Relaxed structures from a DFT study of the reaction O-H* + Mo(NtBu)2(NMe2)2 → O-Mo(NtBu)2(NMe2)* + HNMe2 (first ligand exchange) on α-cristobalite SiO2(101) with 4.9 single silanols per nm²

They can include metastable forms and reference structures, such as a clean host or a free molecule. Learned potentials proposed many of the starting structures, and made any amorphous part.

A slab (C12H46MoN4O64Si32), relaxed in r2SCAN+rVV10 with the first 40 atoms held:
159
Lattice="12.8567 0 0 -2.0524 12.6918 0 0 0 30" pbc="T T F"
H 7.08 2.814 6
H 3.353 5.987 6
H -0.375 9.16 6
H 8.755 12.333 6
H 1.73 0.184 6.474
H 10.859 3.357 6.474
H 7.132 6.53 6.474
H 3.405 9.703 6.474
O 5.86 1.102 7.332
O 2.133 4.275 7.332
O 11.262 7.448 7.332
O 7.535 10.621 7.332
Si 6.589 2.542 7.355
Si 2.862 5.715 7.355
Si -0.866 8.888 7.355
Si 8.264 12.061 7.355
Si 2.254 0.295 7.843
O 9.267 0.518 7.774
Si 11.383 3.467 7.843
O 5.539 3.691 7.774
Si 7.656 6.64 7.843
O 1.812 6.864 7.774
Si 3.929 9.813 7.843
O 10.941 10.037 7.774
O 0 2.816 7.898
O 9.129 5.989 7.898
O 5.402 9.162 7.898
O 1.675 12.335 7.898
Si 5.232 0.017 8.345
O 2.383 1.84 8.29
Si 1.505 3.19 8.345
O 11.512 5.013 8.29
Si 10.634 6.363 8.345
O 7.785 8.186 8.29
Si 6.907 9.536 8.345
O 4.058 11.358 8.29
O 7.806 2.577 8.414
O 4.078 5.75 8.414
O 0.351 8.923 8.414
O 9.481 12.096 8.414
Si 9.105 1.72 8.853
O 10.406 2.676 8.865
Si 5.375 4.892 8.856
O 6.682 5.844 8.866
Si 1.65 8.072 8.866
O 2.963 9.011 8.86
Si 10.776 11.236 8.851
O -0.779 12.192 8.864
O 5.302 0.652 9.819
O 1.516 3.806 9.838
O 10.662 6.994 9.827
O 6.945 10.163 9.827
O 10.522 10.654 10.335
O 8.918 1.158 10.361
O 5.159 4.346 10.364
O 1.452 7.585 10.398
O 1.743 11.632 11.116
Si 4.562 0.354 11.222
O 9.172 5.323 11.214
Si 9.965 6.739 11.25
O 5.476 8.477 11.23
Si 6.252 9.902 11.248
O -0.008 2.18 11.255
Si 0.845 3.561 11.281
O 3.556 1.59 11.489
O -0.123 4.812 11.619
O 8.937 7.943 11.569
O 5.225 11.109 11.555
Si 9.346 1.362 11.908
Si 5.577 4.517 11.919
Si 11.033 10.854 11.86
Si 1.866 7.831 11.952
O -0.354 10.253 12.036
O 10.809 0.77 12.218
O 7.076 3.967 12.16
O 3.338 7.206 12.215
O -1.742 12.423 12.236
O 9.425 2.925 12.315
O 5.71 0.379 12.381
Si 12.373 1.119 12.394
O 1.989 3.5 12.423
Si 8.626 4.324 12.373
O 5.646 6.075 12.36
O 11.1 6.744 12.401
Si 4.898 7.503 12.4
O 1.974 9.364 12.426
O 7.393 9.925 12.397
Si 1.148 10.792 12.413
Si 3.315 2.607 12.725
Si 8.724 9.06 12.722
Si 4.981 12.224 12.701
O 8.282 0.553 12.829
O 4.553 3.661 12.834
Si -0.4 5.932 12.755
O 9.986 10.059 12.825
O 0.819 6.983 12.863
O 1.281 11.691 13.697
O 8.874 5.056 13.819
O 5.181 8.264 13.832
H 3.162 0.74 13.948
O -0.2 1.773 13.864
H 4.985 10.421 14.005
O 3.045 1.728 14.061
H 9.792 5.025 14.127
H 6.102 8.238 14.132
O 8.386 8.295 14.131
O 4.788 11.368 14.101
H 0.723 1.71 14.153
O -0.737 5.194 14.173
H 8.667 7.372 14.189
H 6.709 2.501 14.295
H -0.375 4.31 14.299
H 2.361 11.413 14.907
H 7.191 12.086 14.931
H 9.045 2.049 15.197
H 3.35 9.238 15.243
H 8.05 10.551 15.165
C 6.421 2.867 15.28
H 6.614 3.942 15.318
H 5.352 2.69 15.406
H 1.602 9.315 15.503
C 7.494 11.348 15.668
C 2.571 9.647 15.888
N 2.629 11.124 15.889
N 6.978 0.736 16.206
C 8.723 2.388 16.183
H 8.94 3.455 16.27
H 0.578 11.407 16.253
C 7.22 2.147 16.368
N 6.342 10.791 16.364
H 8.181 11.826 16.38
Mo 4.633 11.748 16.543
H 3.667 0.072 16.738
H 7.28 8.951 16.715
C 1.533 11.677 16.709
H 9.292 1.846 16.94
H 2.706 9.273 16.905
C 6.744 9.73 17.271
H 1.598 11.282 17.722
C 6.772 2.612 17.753
H 5.877 9.278 17.75
H 5.704 2.431 17.885
H 6.96 3.682 17.867
H 7.422 10.105 18.051
N 4.302 11.509 18.238
H 7.319 2.078 18.532
H 2.177 12.476 19.617
H 5.549 0.96 19.687
H 2.696 9.983 19.745
C 4.159 11.586 19.667
H 7.956 0.164 19.879
H 4.373 9.44 19.915
H 6.251 11.125 20.01
C 3.157 12.682 20.048
C 3.667 10.227 20.181
C 5.534 11.906 20.266
H 5.105 0.037 21.134
H 3.56 10.248 21.268
H 5.462 11.973 21.354

A slab (C12H46MoN4O64Si32), relaxed in r2SCAN+rVV10 with the first 40 atoms held:
159
Lattice="12.8567 0 0 -2.0524 12.6918 0 0 0 30" pbc="T T F"
H 7.08 2.814 6
H 3.353 5.987 6
H -0.375 9.16 6
H 8.755 12.333 6
H 1.73 0.184 6.474
H 10.859 3.357 6.474
H 7.132 6.53 6.474
H 3.405 9.703 6.474
O 5.86 1.102 7.332
O 2.133 4.275 7.332
O 11.262 7.448 7.332
O 7.535 10.621 7.332
Si 6.589 2.542 7.355
Si 2.862 5.715 7.355
Si -0.866 8.888 7.355
Si 8.264 12.061 7.355
Si 2.254 0.295 7.843
O 9.267 0.518 7.774
Si 11.383 3.467 7.843
O 5.539 3.691 7.774
Si 7.656 6.64 7.843
O 1.812 6.864 7.774
Si 3.929 9.813 7.843
O 10.941 10.037 7.774
O 0 2.816 7.898
O 9.129 5.989 7.898
O 5.402 9.162 7.898
O 1.675 12.335 7.898
Si 5.232 0.017 8.345
O 2.383 1.84 8.29
Si 1.505 3.19 8.345
O 11.512 5.013 8.29
Si 10.634 6.363 8.345
O 7.785 8.186 8.29
Si 6.907 9.536 8.345
O 4.058 11.358 8.29
O 7.806 2.577 8.414
O 4.078 5.75 8.414
O 0.351 8.923 8.414
O 9.481 12.096 8.414
Si 9.105 1.72 8.853
O 10.406 2.676 8.864
Si 5.376 4.891 8.858
O 6.681 5.844 8.866
Si 1.651 8.072 8.865
O 2.963 9.012 8.86
Si 10.775 11.236 8.85
O -0.779 12.191 8.864
O 5.303 0.657 9.816
O 1.518 3.805 9.839
O 10.657 6.999 9.826
O 6.94 10.164 9.827
O 10.516 10.653 10.332
O 8.918 1.158 10.361
O 5.168 4.339 10.366
O 1.458 7.581 10.397
O 1.737 11.641 11.104
Si 4.557 0.362 11.215
O 9.172 5.324 11.206
Si 9.963 6.741 11.249
O 5.476 8.479 11.234
Si 6.247 9.907 11.249
O -0.009 2.187 11.261
Si 0.848 3.565 11.283
O 3.549 1.597 11.479
O -0.116 4.82 11.62
O 8.934 7.944 11.579
O 5.218 11.111 11.557
Si 9.344 1.362 11.909
Si 5.583 4.512 11.922
Si 11.03 10.856 11.855
Si 1.871 7.836 11.95
O -0.357 10.252 12.024
O 10.808 0.769 12.217
O 7.082 3.971 12.178
O 3.34 7.214 12.228
O -1.74 12.426 12.228
O 9.429 2.925 12.312
O 5.701 0.39 12.376
Si 12.371 1.12 12.394
O 1.993 3.505 12.425
Si 8.635 4.327 12.374
O 5.643 6.072 12.354
O 11.101 6.748 12.397
Si 4.904 7.503 12.404
O 1.974 9.373 12.412
O 7.391 9.934 12.397
Si 1.144 10.796 12.398
Si 3.316 2.606 12.722
Si 8.721 9.068 12.725
Si 4.968 12.229 12.701
O 8.277 0.55 12.825
O 4.563 3.651 12.839
Si -0.397 5.941 12.753
O 9.986 10.065 12.824
O 0.82 6.994 12.864
O 1.274 11.691 13.685
O 8.902 5.073 13.809
O 5.204 8.25 13.838
H 3.166 0.731 13.938
O -0.199 1.765 13.867
H 5.023 10.454 14.03
O 3.049 1.72 14.053
H 9.822 5.044 14.112
H 6.129 8.225 14.126
O 8.379 8.317 14.14
O 4.747 11.382 14.101
H 0.723 1.699 14.155
O -0.734 5.206 14.174
H 8.674 7.4 14.213
H -0.364 4.326 14.305
H 6.366 2.5 14.459
H 2.281 11.277 14.885
H 8.046 2.478 15.021
H 3.339 9.105 15.148
H 7.94 10.81 15.103
H 7.011 12.318 15.059
C 7.028 2.776 15.279
H 7.004 3.861 15.395
H 1.583 9.109 15.364
C 7.37 11.524 15.708
C 2.53 9.457 15.788
N 2.536 10.932 15.858
H 4.475 2.273 16.109
H 0.468 11.115 16.197
N 6.607 0.669 16.336
N 6.267 10.853 16.381
H 8.063 11.957 16.443
C 6.583 2.091 16.573
H 7.332 9.067 16.632
Mo 4.476 11.644 16.582
C 1.405 11.412 16.677
H 1.438 12.499 16.737
H 2.651 9.042 16.791
C 5.155 2.517 16.926
H 5.121 3.596 17.094
C 6.752 9.779 17.231
H 8.561 2.087 17.457
C 7.553 2.42 17.711
H 5.925 9.247 17.698
H 1.47 10.99 17.679
H 4.817 2.013 17.834
H 7.575 3.498 17.882
H 7.414 10.163 18.021
N 4.145 11.287 18.256
H 7.247 1.925 18.634
H 2.088 12.483 19.532
H 5.577 0.809 19.69
H 2.323 9.937 19.71
C 3.951 11.376 19.677
H 3.929 9.22 19.907
H 5.817 12.448 19.942
C 3.059 12.573 20.021
H 5.966 10.692 20.105
C 3.304 10.075 20.167
C 5.331 11.55 20.326
H 2.9 12.629 21.1
H 3.177 10.099 21.251
H 5.227 11.641 21.409

A slab (C12H46MoN4O64Si32), relaxed in r2SCAN+rVV10 with the first 40 atoms held:
159
Lattice="12.8567 0 0 -2.0524 12.6918 0 0 0 30" pbc="T T F"
H 7.08 2.814 6
H 3.353 5.987 6
H -0.375 9.16 6
H 8.755 12.333 6
H 1.73 0.184 6.474
H 10.859 3.357 6.474
H 7.132 6.53 6.474
H 3.405 9.703 6.474
O 5.86 1.102 7.332
O 2.133 4.275 7.332
O 11.262 7.448 7.332
O 7.535 10.621 7.332
Si 6.589 2.542 7.355
Si 2.862 5.715 7.355
Si -0.866 8.888 7.355
Si 8.264 12.061 7.355
Si 2.254 0.295 7.843
O 9.267 0.518 7.774
Si 11.383 3.467 7.843
O 5.539 3.691 7.774
Si 7.656 6.64 7.843
O 1.812 6.864 7.774
Si 3.929 9.813 7.843
O 10.941 10.037 7.774
O 0 2.816 7.898
O 9.129 5.989 7.898
O 5.402 9.162 7.898
O 1.675 12.335 7.898
Si 5.232 0.017 8.345
O 2.383 1.84 8.29
Si 1.505 3.19 8.345
O 11.512 5.013 8.29
Si 10.634 6.363 8.345
O 7.785 8.186 8.29
Si 6.907 9.536 8.345
O 4.058 11.358 8.29
O 7.806 2.577 8.414
O 4.078 5.75 8.414
O 0.351 8.923 8.414
O 9.481 12.096 8.414
Si 9.106 1.72 8.855
O 10.408 2.676 8.863
Si 5.378 4.891 8.851
O 6.679 5.848 8.864
Si 1.647 8.064 8.851
O 2.953 9.016 8.865
Si 10.784 11.238 8.855
O -0.775 12.198 8.862
O 5.241 0.674 9.813
O 1.526 3.834 9.823
O 10.661 7.02 9.816
O 6.908 10.152 9.838
O 5.19 4.307 10.347
O 1.421 7.477 10.338
O 8.925 1.167 10.363
O 10.624 10.672 10.363
O 0.051 2.192 11.246
O 9.163 5.38 11.203
Si 9.966 6.788 11.244
O 1.745 11.703 11.244
Si 4.575 0.433 11.256
Si 0.845 3.604 11.26
O 5.427 8.577 11.343
Si 6.24 9.977 11.298
O 3.545 1.638 11.584
O -0.173 4.815 11.582
O 8.96 8.007 11.57
O 5.273 11.231 11.595
Si 9.379 1.401 11.901
Si 5.645 4.547 11.882
Si 1.905 7.688 11.868
Si 11.078 10.899 11.904
O 3.364 7.041 12.079
O 10.846 0.79 12.179
O 7.12 3.949 12.159
O 5.756 6.116 12.228
O 2.047 9.255 12.221
O -0.307 10.315 12.206
O 9.504 2.975 12.26
O -1.689 12.47 12.271
O 5.736 0.482 12.37
Si 12.397 1.157 12.391
O 1.999 3.622 12.396
Si 8.665 4.35 12.357
O 11.113 6.787 12.385
Si 4.885 7.469 12.401
O 7.419 9.977 12.414
Si 1.26 10.652 12.389
Si 3.324 2.757 12.735
Si -0.418 5.928 12.734
Si 8.746 9.11 12.74
O 4.595 3.755 12.831
O 0.846 6.93 12.834
O 10.009 10.117 12.835
Si 5.005 12.319 12.781
O 8.322 0.651 12.863
O 8.907 5.07 13.805
O 1.578 11.305 13.849
O -0.218 1.844 13.854
O 4.964 8.024 13.919
H 9.827 5.069 14.111
O -0.779 5.188 14.143
H 2.512 11.278 14.123
H 0.696 1.816 14.172
O 2.981 2.032 14.156
H 8.664 7.42 14.208
H 5.803 8.379 14.23
O 8.471 8.364 14.16
O 4.666 11.61 14.171
H 3.368 1.164 14.318
H -0.419 4.305 14.282
H 6.767 2.433 14.377
H 8.022 11.188 14.936
H 5.372 11.518 14.948
H 5.651 1.392 15.273
C 6.373 2.2 15.373
H 8.972 2.985 15.427
H 9.76 0.151 15.461
H 5.86 3.095 15.748
C 7.677 11.799 15.778
H 6.772 9.39 15.855
N 6.312 11.418 16.148
H 1.495 12.391 16.157
N 7.453 1.804 16.262
C 8.465 2.838 16.389
C 6.25 10.025 16.582
H 8.378 11.662 16.611
H 8.012 3.798 16.669
H 5.21 9.705 16.66
H 2.433 10.146 16.723
H 9.204 2.558 17.137
C 1.426 12.662 17.212
Mo 7.459 0.155 17.293
H 3.636 1.045 17.317
H 6.741 9.871 17.551
N 3.777 12.267 17.554
H 0.419 12.419 17.558
C 2.304 10.379 17.781
C 2.471 11.884 18.022
H 1.305 10.058 18.086
H 3.042 9.818 18.356
N 8.451 0.38 18.725
C 2.327 12.201 19.512
H 8.875 12.572 19.508
H 4.531 0.576 19.688
H 10.029 2.223 19.804
H 7.864 11.176 19.909
H 1.328 11.93 19.86
C 8.902 0.392 20.091
H 3.063 11.646 20.093
C 8.103 12.204 20.185
H 8.369 2.475 20.367
C 9.25 1.838 20.463
H 5.493 11.528 20.738
H 6.92 0.477 20.954
C 5.761 12.548 21.021
H 8.496 12.209 21.204
H 9.609 1.89 21.494
H 6.108 12.543 22.057

A slab (H16O64Si32), relaxed in r2SCAN+rVV10 with the first 40 atoms held:
112
Lattice="12.8567 0 0 -2.0524 12.6918 0 0 0 30" pbc="T T F"
H 7.08 2.814 6
H 3.353 5.987 6
H -0.375 9.16 6
H 8.755 12.333 6
H 1.73 0.184 6.474
H 10.859 3.357 6.474
H 7.132 6.53 6.474
H 3.405 9.703 6.474
O 5.86 1.102 7.332
O 2.133 4.275 7.332
O 11.262 7.448 7.332
O 7.535 10.621 7.332
Si 6.589 2.542 7.355
Si 2.862 5.715 7.355
Si -0.866 8.888 7.355
Si 8.264 12.061 7.355
Si 2.254 0.294 7.843
O 9.266 0.518 7.774
Si 11.383 3.467 7.843
O 5.539 3.691 7.774
Si 7.656 6.64 7.843
O 1.812 6.864 7.774
Si 3.929 9.813 7.843
O 10.942 10.037 7.774
O 0 2.816 7.898
O 9.129 5.989 7.898
O 5.402 9.162 7.898
O 1.675 12.335 7.898
Si 5.232 0.017 8.345
O 2.383 1.84 8.29
Si 1.505 3.19 8.345
O 11.512 5.013 8.29
Si 10.634 6.363 8.345
O 7.785 8.186 8.29
Si 6.907 9.536 8.345
O 4.058 11.358 8.29
O 7.806 2.577 8.414
O 4.078 5.75 8.414
O 0.351 8.923 8.414
O 9.48 12.096 8.414
Si 10.777 11.239 8.846
Si 9.107 1.719 8.851
O 10.408 2.676 8.864
Si 5.376 4.893 8.856
O 6.68 5.846 8.864
Si 1.648 8.066 8.853
O 2.953 9.018 8.865
O -0.772 12.188 8.866
O 5.272 0.625 9.84
O 1.547 3.84 9.819
O 10.643 7.002 9.826
O 6.936 10.164 9.829
O 8.937 1.136 10.348
O 10.545 10.665 10.334
O 5.178 4.331 10.359
O 1.429 7.512 10.355
O 0.14 2.128 11.209
Si 4.646 0.373 11.302
Si 0.893 3.56 11.261
O 9.22 5.347 11.277
Si 10.006 6.762 11.288
O 5.497 8.501 11.273
Si 6.299 9.908 11.283
O 1.81 11.647 11.301
O 3.621 1.573 11.636
O -0.147 4.739 11.616
O 5.274 11.114 11.623
O 9 7.969 11.652
Si 11.086 10.848 11.845
Si 9.449 1.362 11.868
Si 5.677 4.511 11.892
Si 1.938 7.659 11.885
O 3.418 7.044 12.036
O -0.307 10.178 11.975
O 10.92 0.743 12.102
O 7.15 3.886 12.083
O 9.552 2.925 12.237
O -1.606 12.407 12.239
Si 12.472 1.096 12.349
O 5.783 6.067 12.312
O 5.812 0.383 12.425
O 2.058 3.575 12.383
Si 8.684 4.282 12.381
O 11.196 6.763 12.382
Si 4.946 7.443 12.377
O 2.047 9.21 12.35
O 7.461 9.928 12.401
Si 1.204 10.588 12.36
O 8.41 0.58 12.833
Si 3.374 2.714 12.759
O 4.643 3.708 12.846
Si -0.369 5.871 12.757
O 0.92 6.847 12.842
Si 8.799 9.101 12.8
O 10.067 10.102 12.844
Si 5.111 12.247 12.763
O -0.165 1.784 13.812
O 1.308 11.336 13.809
O 8.806 4.901 13.872
O 5.164 8.052 13.868
H 4.967 8.982 14.027
H 0.744 1.771 14.142
O 3.012 1.999 14.18
H 9.688 5.104 14.205
O -0.713 5.161 14.178
O 4.972 11.451 14.179
H 3.394 1.127 14.328
H -0.431 4.247 14.295
O 8.662 8.471 14.281
H 7.888 7.927 14.456
H 1.118 10.811 14.59
H 5.33 11.869 14.964

A slab (C10H39MoN3O64Si32), relaxed in r2SCAN+rVV10 with the first 40 atoms held:
149
Lattice="12.8567 0 0 -2.0524 12.6918 0 0 0 30" pbc="T T F"
H 7.08 2.814 6
H 3.353 5.987 6
H -0.375 9.16 6
H 8.755 12.333 6
H 1.73 0.184 6.474
H 10.859 3.357 6.474
H 7.132 6.53 6.474
H 3.405 9.703 6.474
O 5.86 1.102 7.332
O 2.133 4.275 7.332
O 11.262 7.448 7.332
O 7.535 10.621 7.332
Si 6.589 2.542 7.355
Si 2.862 5.715 7.355
Si -0.866 8.888 7.355
Si 8.264 12.061 7.355
Si 2.254 0.295 7.843
O 9.267 0.518 7.774
Si 11.383 3.467 7.843
O 5.539 3.691 7.774
Si 7.656 6.64 7.843
O 1.812 6.864 7.774
Si 3.929 9.813 7.843
O 10.941 10.037 7.774
O 0 2.816 7.898
O 9.129 5.989 7.898
O 5.402 9.162 7.898
O 1.675 12.335 7.898
Si 5.232 0.017 8.345
O 2.383 1.84 8.29
Si 1.505 3.19 8.345
O 11.512 5.013 8.29
Si 10.634 6.363 8.345
O 7.785 8.186 8.29
Si 6.907 9.536 8.345
O 4.058 11.358 8.29
O 7.806 2.577 8.414
O 4.078 5.75 8.414
O 0.351 8.923 8.414
O 9.481 12.096 8.414
Si 10.775 11.237 8.848
Si 9.108 1.72 8.853
O 10.408 2.679 8.863
Si 5.378 4.891 8.855
O 6.681 5.847 8.864
Si 1.65 8.065 8.852
O 2.954 9.018 8.864
O -0.775 12.188 8.866
O 5.242 0.66 9.831
O 1.523 3.839 9.816
O 10.671 7.002 9.824
O 6.934 10.166 9.828
O 10.523 10.659 10.334
O 8.949 1.151 10.357
O 5.19 4.321 10.357
O 1.456 7.492 10.351
O 0.127 2.124 11.236
O 9.218 5.318 11.218
O 1.772 11.647 11.194
Si 4.603 0.376 11.289
Si 0.877 3.561 11.261
Si 10.001 6.735 11.26
O 5.505 8.485 11.252
Si 6.282 9.908 11.276
O -0.166 4.744 11.614
O 8.975 7.931 11.604
O 5.261 11.107 11.619
O 3.587 1.567 11.696
Si 11.062 10.826 11.849
Si 9.426 1.356 11.893
Si 5.672 4.512 11.892
Si 1.933 7.686 11.887
O -0.327 10.174 11.967
O 7.15 3.91 12.125
O 3.407 7.075 12.119
O 10.9 0.753 12.157
O 9.535 2.921 12.282
O 5.782 6.075 12.29
O 2.044 9.244 12.295
Si 1.191 10.62 12.31
O -1.653 12.381 12.261
O 5.777 0.361 12.402
Si 12.46 1.09 12.378
O 2.052 3.607 12.362
Si 8.693 4.293 12.366
O 11.154 6.744 12.395
Si 4.95 7.454 12.378
O 7.451 9.924 12.394
Si -0.38 5.881 12.747
O 8.367 0.577 12.828
Si 3.349 2.737 12.797
O 4.641 3.715 12.85
O 0.89 6.878 12.829
Si 8.764 9.053 12.753
O 10.044 10.041 12.838
Si 5.072 12.236 12.77
O 1.307 11.36 13.721
O -0.129 1.765 13.84
O 8.907 5.007 13.821
O 5.115 8.143 13.848
H 0.801 1.784 14.12
O 2.917 2.162 14.244
H 9.811 4.965 14.164
O -0.717 5.175 14.18
H 8.693 7.396 14.249
H 6.02 8.243 14.17
O 8.448 8.326 14.177
O 4.968 11.551 14.236
H -0.342 4.301 14.33
H 4.553 10.683 14.283
H 3.478 1.563 14.806
H 6.661 1.289 15.107
H 2.78 8.056 15.087
H 5.552 2.671 15.195
Mo 1.348 11.647 15.618
H 10.594 10.88 15.731
C 6.142 1.967 15.784
H 1.155 7.847 15.768
H -0.845 9.832 15.826
N 4.228 0.478 16.005
C 2.218 7.899 16.009
N -0.477 11.869 16.228
H 0.009 0.569 16.29
H 6.891 2.535 16.34
C -1.334 10.695 16.283
H 2.525 6.941 16.437
H 4.559 9.293 16.385
N 2.058 10.267 16.395
H 1.607 1.212 16.721
C 0.949 0.35 16.808
C 5.259 1.177 16.756
H 4.559 12.19 16.873
C 2.497 9.035 17
H 3.912 2.838 17.132
C 3.996 9.114 17.301
H -1.592 10.44 17.32
C 6.108 0.188 17.551
C 4.533 2.144 17.701
H 4.338 8.171 17.734
H 0.72 0.183 17.87
H 4.208 9.919 18.004
H 6.862 0.724 18.131
H 0.638 8.762 18.081
H 3.43 12.304 18.235
H 5.261 2.721 18.274
C 1.706 8.824 18.295
H 3.897 1.593 18.396
H 2.019 7.896 18.779
H 1.876 9.652 18.984

A slab (C10H39MoN3O64Si32), relaxed in r2SCAN+rVV10 with the first 40 atoms held:
149
Lattice="12.8567 0 0 -2.0524 12.6918 0 0 0 30" pbc="T T F"
H 7.08 2.814 6
H 3.353 5.987 6
H -0.375 9.16 6
H 8.755 12.333 6
H 1.73 0.184 6.474
H 10.859 3.357 6.474
H 7.132 6.53 6.474
H 3.405 9.703 6.474
O 5.86 1.102 7.332
O 2.133 4.275 7.332
O 11.262 7.448 7.332
O 7.535 10.621 7.332
Si 6.589 2.542 7.355
Si 2.862 5.715 7.355
Si -0.866 8.888 7.355
Si 8.264 12.061 7.355
Si 2.254 0.295 7.843
O 9.267 0.518 7.774
Si 11.383 3.467 7.843
O 5.539 3.691 7.774
Si 7.656 6.64 7.843
O 1.812 6.864 7.774
Si 3.929 9.813 7.843
O 10.941 10.037 7.774
O 0 2.816 7.898
O 9.129 5.989 7.898
O 5.402 9.162 7.898
O 1.675 12.335 7.898
Si 5.232 0.017 8.345
O 2.383 1.84 8.29
Si 1.505 3.19 8.345
O 11.512 5.013 8.29
Si 10.634 6.363 8.345
O 7.785 8.186 8.29
Si 6.907 9.536 8.345
O 4.058 11.358 8.29
O 7.806 2.577 8.414
O 4.078 5.75 8.414
O 0.351 8.923 8.414
O 9.481 12.096 8.414
Si 10.776 11.238 8.847
Si 9.108 1.72 8.853
O 10.408 2.678 8.863
Si 5.377 4.89 8.852
O 6.68 5.846 8.864
Si 1.651 8.065 8.855
O 2.954 9.02 8.864
O -0.775 12.189 8.866
O 5.25 0.656 9.832
O 1.52 3.838 9.817
O 10.674 7.005 9.823
O 6.918 10.174 9.827
O 5.187 4.298 10.345
O 10.528 10.659 10.333
O 8.949 1.149 10.356
O 1.465 7.497 10.358
O 0.133 2.123 11.246
O 9.228 5.313 11.209
O 1.769 11.647 11.193
Si 4.603 0.375 11.285
Si 0.88 3.562 11.265
Si 10.003 6.734 11.257
O 5.497 8.494 11.251
Si 6.271 9.918 11.28
O -0.162 4.745 11.622
O 8.969 7.923 11.599
O 5.255 11.113 11.649
O 3.584 1.568 11.678
Si 11.063 10.823 11.849
Si 9.429 1.354 11.89
Si 5.679 4.499 11.875
Si 1.939 7.691 11.897
O -0.326 10.175 11.977
O 7.159 3.899 12.104
O 3.413 7.08 12.136
O 10.901 0.747 12.153
O 5.789 6.065 12.244
O 9.547 2.92 12.275
O 2.043 9.249 12.308
Si 1.191 10.625 12.315
O -1.656 12.377 12.27
O 5.764 0.366 12.412
Si 12.459 1.088 12.385
O 2.061 3.612 12.361
Si 8.699 4.289 12.354
O 11.155 6.749 12.394
Si 4.964 7.446 12.372
O 7.453 9.929 12.385
Si 8.756 9.049 12.744
O 8.368 0.584 12.828
Si 3.358 2.736 12.781
O 4.655 3.704 12.843
Si -0.379 5.887 12.752
O 0.891 6.883 12.834
O 10.044 10.027 12.829
Si 5.066 12.252 12.791
O 1.322 11.389 13.717
O -0.139 1.764 13.847
O 8.902 5.004 13.81
O 5.169 8.093 13.849
H 0.789 1.778 14.132
H 6.081 8.239 14.134
O 2.924 2.15 14.225
H 9.804 4.964 14.159
O -0.721 5.182 14.183
H 8.685 7.398 14.248
O 8.428 8.325 14.167
H -0.353 4.305 14.335
O 4.97 11.621 14.279
H 4.328 10.927 14.469
H 3.441 1.515 14.768
H 10.252 11.363 15
H 3.048 7.919 15.084
H 11.334 9.065 15.144
Mo 1.33 11.445 15.639
H 5.941 0.228 15.948
H 1.457 7.825 15.865
C 2.534 7.859 16.042
C 10.202 11.393 16.088
C 11.263 9.117 16.232
H 4.931 9.199 16.186
N 2.494 10.269 16.22
N -0.267 11.14 16.239
N 3.885 0.543 16.327
H 5.497 1.893 16.346
H 9.239 10.983 16.399
H 10.26 12.434 16.409
H 2.837 6.933 16.536
H 10.307 8.684 16.533
C 5.295 0.84 16.575
H -0.786 8.527 16.667
C -1.512 10.573 16.7
H 1.973 1.166 16.944
C 2.895 9.066 16.916
H 3.226 2.418 17.014
C 4.409 9.131 17.141
C 3.018 1.355 17.177
H 5.552 0.663 17.628
H 4.752 8.233 17.658
H 4.667 10.004 17.743
H 1.087 8.93 18.096
H 3.193 1.133 18.237
C -1.562 10.658 18.228
C 2.164 8.988 18.257
H 10.35 10.249 18.591
H -1.487 11.697 18.554
H -0.742 10.096 18.675
H 2.481 8.1 18.809
H 2.377 9.871 18.863
